Relaxed point defects in ZrTi5N6 (C2/m)

Each is one defect in a periodic cell, named by the atoms that it adds and removes. Nearby atoms may have rearranged, and its site needn't be the most stable one. Unless it was free, the lattice is the bulk crystal's, which may come from another functional.

One N vacancy (N47Ti40Zr8), relaxed in r2SCAN:
95
Lattice="3.5063 0 -9.9241 -10.5342 0 -0.0067 5.2671 9.1347 0.0034" pbc="T T T"
Zr -7.026 0 -9.925
Zr -1.761 0 -9.923
Ti -4.411 1.528 -9.914
Ti 0.881 1.517 -9.921
Ti 3.505 3.032 -9.913
Zr 0.87 4.569 -9.924
Zr 6.137 4.565 -9.92
Ti -1.762 6.103 -9.917
Ti 0.856 7.606 -9.911
Ti 6.148 7.618 -9.918
N -3.561 0 -8.66
N 1.706 0 -8.657
N -0.866 1.562 -8.653
N -3.495 3.007 -8.651
N 1.763 3.017 -8.661
N -0.93 4.57 -8.652
N -3.504 6.118 -8.665
N -6.138 1.55 -8.644
N 4.338 4.565 -8.649
N 1.772 6.128 -8.648
N -0.871 7.585 -8.641
N 4.401 7.573 -8.649
Ti -5.213 0 -7.483
Ti 2.591 1.6 -7.489
Ti -2.676 7.535 -7.492
Ti 0.008 0 -7.432
Ti -2.655 1.55 -7.433
Ti -5.283 3.005 -7.448
Ti 0 3.008 -7.449
Ti -2.639 4.574 -7.442
Ti 2.628 4.561 -7.438
Ti -0.016 6.13 -7.445
Ti 5.267 6.126 -7.445
Ti 2.612 7.585 -7.43
N -1.712 0 -6.234
N -4.431 1.554 -6.233
N 0.857 1.564 -6.238
N -1.783 3.003 -6.235
N 3.487 3 -6.232
N -4.345 4.567 -6.232
N 0.923 4.567 -6.228
N -1.78 6.134 -6.235
N 3.484 6.132 -6.232
N 0.836 7.581 -6.23
N 6.125 7.571 -6.234
Zr -8.776 0 -4.972
Zr -3.522 0 -4.964
Ti -0.857 1.514 -4.976
Ti -3.525 3.027 -4.965
Ti 1.764 3.024 -4.958
Zr -0.884 4.56 -4.968
Zr 4.383 4.575 -4.964
Ti -3.503 6.111 -4.961
Ti 1.742 6.108 -4.961
Ti 4.41 7.62 -4.973
Ti -6.114 1.59 -4.906
Ti -0.847 7.545 -4.903
N -5.312 0 -3.693
N -0.029 0 -3.705
N -7.873 1.559 -3.696
N -2.604 1.561 -3.698
N -5.245 3.018 -3.682
N 0.021 3.005 -3.696
N -2.686 4.568 -3.7
N 2.581 4.567 -3.696
N -5.246 6.13 -3.699
N 0.023 6.117 -3.678
N -2.606 7.576 -3.693
N 2.664 7.574 -3.694
Ti -7.028 0 -2.496
Ti -1.764 0 -2.485
Ti -4.391 1.542 -2.484
Ti 0.894 1.551 -2.497
Ti -7.018 3.011 -2.489
Ti -1.755 3.018 -2.472
Ti -4.393 4.563 -2.492
Ti 0.874 4.572 -2.489
Ti -1.751 6.123 -2.486
Ti 3.512 6.117 -2.468
Ti -4.373 7.584 -2.501
Ti 0.876 7.593 -2.481
N -8.731 0 -1.275
N -3.464 0 -1.27
N -6.174 1.557 -1.27
N -0.892 1.554 -1.278
N -3.533 3.002 -1.272
N 1.731 3.012 -1.273
N -6.099 4.57 -1.273
N -0.832 4.564 -1.269
N -3.536 6.122 -1.276
N 1.734 6.132 -1.268
N -0.907 7.577 -1.267
N 4.375 7.581 -1.274
Ti -5.269 3.052 -0.012
Ti -0.002 6.083 -0.009
